Relaxed surfaces of Mn5Ga3 (Cmmm)

Miller indices refer to the conventional cell with roughly a = 6.9 Å, b = 7.8 Å, c = 3.8 Å. A slab's termination, or an adsorbate's site, needn't be the most stable one. Unless it was free, the lattice is the bulk crystal's, which may come from another functional.

A (221) slab with H added as an adsorbate (24 Ga, 1 H and 40 Mn atoms, net moment 1.3 μB), relaxed in RPBE with the first 32 atoms held:
65
Lattice="10.5846 0 0 -4.9162 9.4532 0 0 0 21.0116" pbc="T T F"
Ga 7.338 2.075 5.742
Ga -1.826 4.55 5.742
Ga 4.88 6.802 5.742
Ga -4.284 9.277 5.742
Mn 2.109 2.071 5.883
Mn 4.743 2.075 5.934
Ga 3.43 4.388 5.883
Mn 6.124 4.44 5.943
Mn -0.349 6.797 5.883
Mn 2.285 6.802 5.934
Ga 0.972 9.115 5.883
Mn 3.666 9.166 5.943
Mn -0.626 2.109 6.032
Mn 0.824 4.436 5.966
Mn -3.084 6.835 6.032
Mn -1.634 9.163 5.966
Mn 0.851 1.205 8.146
Ga 3.473 1.31 8.107
Mn 4.997 3.509 8.08
Mn 7.598 3.536 8.12
Mn -1.607 5.932 8.146
Ga 1.015 6.037 8.107
Mn 2.539 8.235 8.08
Mn 5.14 8.262 8.12
Ga 8.765 1.109 8.242
Mn 6.144 1.185 8.16
Ga -0.387 3.564 8.161
Mn 2.22 3.587 8.196
Ga 6.307 5.836 8.242
Mn 3.685 5.912 8.16
Ga -2.845 8.291 8.161
Mn -0.238 8.314 8.196
Mn 10.321 0.247 10.302
Mn 2.336 0.269 10.314
Mn 3.724 2.661 10.343
Ga 6.357 2.759 10.323
Mn -0.123 4.994 10.315
Mn 7.87 4.968 10.293
Mn 1.273 7.395 10.327
Ga 3.901 7.482 10.329
Ga 4.978 0.28 10.367
Mn 7.569 0.327 10.391
Ga 1.051 2.575 10.374
Mn 9.011 2.658 10.359
Ga 2.508 5.007 10.373
Mn 5.11 5.059 10.389
Ga -1.399 7.306 10.405
Mn 6.552 7.387 10.352
Mn 0.165 6.406 12.44
Mn 2.555 1.722 12.491
Mn 5.189 1.742 12.531
Mn -0.18 1.826 12.515
Mn 1.282 4.077 12.491
Mn -2.668 6.527 12.514
Mn 2.734 6.464 12.537
Mn -1.178 8.864 12.528
Mn 6.538 4.139 12.559
Ga -1.357 4.228 12.626
Mn 4.085 8.863 12.563
Ga -3.825 8.95 12.612
Ga 7.813 1.787 12.781
Ga 3.887 4.039 12.786
Ga 5.333 6.507 12.821
Ga 1.448 8.763 12.809
H 1.208 2.539 13.454

A (221) slab with H added as an adsorbate (24 Ga, 1 H and 40 Mn atoms, net moment 0.4 μB), relaxed in RPBE with the first 32 atoms held:
65
Lattice="10.5846 0 0 -4.9162 9.4532 0 0 0 21.0116" pbc="T T F"
Ga 7.761 1.779 5.709
Ga 3.87 4.046 5.714
Ga 5.303 6.506 5.709
Ga 1.412 8.772 5.714
Ga -1.393 4.228 5.892
Ga -3.851 8.954 5.892
Mn -0.246 1.803 5.98
Mn 5.169 1.754 6.002
Mn 1.257 4.134 5.975
Mn 6.51 4.137 5.971
Mn -2.704 6.53 5.98
Mn 2.711 6.481 6.002
Mn -1.201 8.861 5.975
Mn 4.052 8.864 5.971
Mn 2.585 1.699 6.055
Mn 0.127 6.425 6.055
Mn 7.512 0.335 8.126
Ga 1.015 2.583 8.08
Mn 5.054 5.061 8.126
Ga -1.443 7.31 8.08
Mn 2.306 0.283 8.202
Ga 4.905 0.311 8.161
Mn 10.289 0.256 8.242
Mn 3.685 2.679 8.176
Mn 8.978 2.659 8.162
Ga 6.307 2.784 8.215
Mn -0.152 5.01 8.202
Ga 2.447 5.038 8.161
Mn 7.831 4.983 8.242
Mn 1.227 7.406 8.176
Mn 6.52 7.386 8.162
Ga 3.849 7.511 8.215
Ga 8.713 1.136 10.289
Ga -0.452 3.595 10.345
Mn 2.197 3.588 10.296
Ga 6.252 5.864 10.297
Ga -2.918 8.315 10.331
Mn -0.265 8.316 10.288
Mn 0.813 1.217 10.376
Mn 6.115 1.182 10.359
Ga 3.431 1.31 10.384
Mn 7.545 3.545 10.425
Mn 3.65 5.906 10.351
Mn -1.657 5.951 10.361
Ga 0.964 6.041 10.389
Mn 5.09 8.268 10.432
Mn 4.944 3.524 10.479
Mn 2.486 8.251 10.473
Mn -0.68 2.137 12.481
Mn 0.782 4.452 12.524
Mn -3.14 6.873 12.492
Mn -1.704 9.178 12.489
Mn 2.069 2.09 12.617
Mn 4.684 2.079 12.589
Ga 3.379 4.404 12.635
Mn 6.079 4.453 12.602
Mn -0.385 6.811 12.634
Mn 2.234 6.809 12.573
Ga 0.905 9.127 12.628
Mn 3.613 9.186 12.594
Ga 7.285 2.086 12.806
Ga -1.87 4.578 12.77
Ga 4.832 6.814 12.779
Ga -4.344 9.315 12.773
H -1.787 7.661 13.469

A (221) slab (24 Ga and 40 Mn atoms), relaxed in RPBE with the first 32 atoms held:
64
Lattice="10.5846 0 0 -4.9162 9.4532 0 0 0 21.0116" pbc="T T F"
Ga 7.338 2.075 5.742
Ga -1.826 4.55 5.742
Ga 4.88 6.802 5.742
Ga -4.284 9.277 5.742
Mn 2.109 2.071 5.883
Mn 4.743 2.075 5.934
Ga 3.43 4.388 5.883
Mn 6.124 4.44 5.943
Mn -0.349 6.797 5.883
Mn 2.285 6.802 5.934
Ga 0.972 9.115 5.883
Mn 3.666 9.166 5.943
Mn -0.626 2.109 6.032
Mn 0.824 4.436 5.966
Mn -3.084 6.835 6.032
Mn -1.634 9.163 5.966
Mn 0.851 1.205 8.146
Ga 3.473 1.31 8.107
Mn 4.997 3.509 8.08
Mn 7.598 3.536 8.12
Mn -1.607 5.932 8.146
Ga 1.015 6.037 8.107
Mn 2.539 8.235 8.08
Mn 5.14 8.262 8.12
Ga 8.765 1.109 8.242
Mn 6.144 1.185 8.16
Ga -0.387 3.564 8.161
Mn 2.22 3.587 8.196
Ga 6.307 5.836 8.242
Mn 3.685 5.912 8.16
Ga -2.845 8.291 8.161
Mn -0.238 8.314 8.196
Mn 10.332 0.239 10.289
Mn 2.332 0.269 10.311
Mn 3.735 2.662 10.327
Ga 6.36 2.757 10.323
Mn -0.125 4.995 10.31
Mn 7.872 4.965 10.29
Mn 1.276 7.389 10.327
Ga 3.901 7.484 10.323
Ga 4.976 0.275 10.369
Mn 7.572 0.331 10.397
Ga 1.06 2.579 10.402
Mn 9.012 2.659 10.357
Ga 2.517 5.004 10.37
Mn 5.114 5.056 10.395
Ga -1.399 7.306 10.403
Mn 6.554 7.386 10.356
Mn 2.631 1.682 12.441
Mn 0.17 6.408 12.443
Mn 5.213 1.734 12.526
Mn -0.194 1.793 12.517
Mn 1.301 4.113 12.538
Mn -2.654 6.52 12.519
Mn 2.753 6.46 12.528
Mn -1.159 8.842 12.536
Mn 6.557 4.124 12.56
Ga -1.343 4.211 12.634
Ga -3.804 8.942 12.631
Mn 4.099 8.851 12.561
Ga 7.814 1.767 12.817
Ga 3.914 4.027 12.804
Ga 5.352 6.493 12.812
Ga 1.458 8.752 12.805

A (221) slab with N added as an adsorbate (24 Ga, 40 Mn and 1 N atoms, net moment 2 μB), relaxed in RPBE with the first 32 atoms held:
65
Lattice="10.5846 0 0 -4.9162 9.4532 0 0 0 21.0116" pbc="T T F"
Ga 7.761 1.779 5.709
Ga 3.87 4.046 5.714
Ga 5.303 6.506 5.709
Ga 1.412 8.772 5.714
Ga -1.393 4.228 5.892
Ga -3.851 8.954 5.892
Mn -0.246 1.803 5.98
Mn 5.169 1.754 6.002
Mn 1.257 4.134 5.975
Mn 6.51 4.137 5.971
Mn -2.704 6.53 5.98
Mn 2.711 6.481 6.002
Mn -1.201 8.861 5.975
Mn 4.052 8.864 5.971
Mn 2.585 1.699 6.055
Mn 0.127 6.425 6.055
Mn 7.512 0.335 8.126
Ga 1.015 2.583 8.08
Mn 5.054 5.061 8.126
Ga -1.443 7.31 8.08
Mn 2.306 0.283 8.202
Ga 4.905 0.311 8.161
Mn 10.289 0.256 8.242
Mn 3.685 2.679 8.176
Mn 8.978 2.659 8.162
Ga 6.307 2.784 8.215
Mn -0.152 5.01 8.202
Ga 2.447 5.038 8.161
Mn 7.831 4.983 8.242
Mn 1.227 7.406 8.176
Mn 6.52 7.386 8.162
Ga 3.849 7.511 8.215
Ga 8.715 1.138 10.283
Mn 6.12 1.187 10.349
Ga -0.444 3.595 10.33
Mn 2.204 3.592 10.293
Ga 6.258 5.867 10.291
Mn -0.275 8.324 10.301
Mn 0.814 1.231 10.362
Ga 3.43 1.313 10.392
Mn 7.545 3.539 10.414
Mn -1.656 5.944 10.372
Mn 3.659 5.908 10.358
Ga 0.971 6.049 10.396
Ga -2.916 8.318 10.353
Mn 5.092 8.272 10.419
Mn 4.949 3.524 10.478
Mn 2.493 8.251 10.455
Mn -0.69 2.153 12.463
Mn 0.777 4.465 12.507
Mn -3.118 6.873 12.511
Mn -1.69 9.163 12.532
Mn 2.065 2.092 12.634
Mn 4.683 2.08 12.586
Ga 3.377 4.408 12.639
Mn 6.081 4.467 12.592
Mn -0.381 6.809 12.646
Mn 2.227 6.821 12.592
Ga 0.943 9.141 12.583
Mn 3.603 9.192 12.57
Ga -1.864 4.544 12.728
Ga -4.374 9.345 12.711
Ga 7.284 2.096 12.817
Ga 4.843 6.834 12.78
N -1.77 7.621 13.482

A (221) slab (24 Ga and 40 Mn atoms), relaxed in RPBE with the first 32 atoms held:
64
Lattice="10.5846 0 0 -4.9162 9.4532 0 0 0 21.0116" pbc="T T F"
Ga 7.761 1.779 5.709
Ga 3.87 4.046 5.714
Ga 5.303 6.506 5.709
Ga 1.412 8.772 5.714
Ga -1.393 4.228 5.892
Ga -3.851 8.954 5.892
Mn -0.246 1.803 5.98
Mn 5.169 1.754 6.002
Mn 1.257 4.134 5.975
Mn 6.51 4.137 5.971
Mn -2.704 6.53 5.98
Mn 2.711 6.481 6.002
Mn -1.201 8.861 5.975
Mn 4.052 8.864 5.971
Mn 2.585 1.699 6.055
Mn 0.127 6.425 6.055
Mn 7.512 0.335 8.126
Ga 1.015 2.583 8.08
Mn 5.054 5.061 8.126
Ga -1.443 7.31 8.08
Mn 2.306 0.283 8.202
Ga 4.905 0.311 8.161
Mn 10.289 0.256 8.242
Mn 3.685 2.679 8.176
Mn 8.978 2.659 8.162
Ga 6.307 2.784 8.215
Mn -0.152 5.01 8.202
Ga 2.447 5.038 8.161
Mn 7.831 4.983 8.242
Mn 1.227 7.406 8.176
Mn 6.52 7.386 8.162
Ga 3.849 7.511 8.215
Ga 8.707 1.138 10.289
Ga -0.46 3.6 10.346
Mn 2.195 3.587 10.298
Ga 6.249 5.864 10.289
Ga -2.918 8.326 10.347
Mn -0.264 8.314 10.298
Mn 0.797 1.229 10.362
Mn 6.114 1.179 10.358
Ga 3.424 1.311 10.377
Mn 7.54 3.549 10.423
Mn 3.656 5.905 10.358
Mn -1.661 5.954 10.361
Ga 0.966 6.038 10.377
Mn 5.081 8.276 10.425
Mn 4.945 3.52 10.479
Mn 2.484 8.247 10.478
Mn -0.68 2.135 12.481
Mn 0.774 4.448 12.525
Mn -3.137 6.858 12.483
Mn -1.684 9.176 12.528
Mn 2.062 2.085 12.618
Mn 4.689 2.086 12.566
Ga 3.371 4.402 12.637
Mn 6.071 4.459 12.598
Mn -0.395 6.811 12.617
Mn 2.231 6.812 12.568
Ga 0.913 9.129 12.637
Mn 3.614 9.186 12.6
Ga 7.283 2.091 12.794
Ga -1.874 4.576 12.778
Ga 4.825 6.818 12.795
Ga -4.333 9.304 12.776
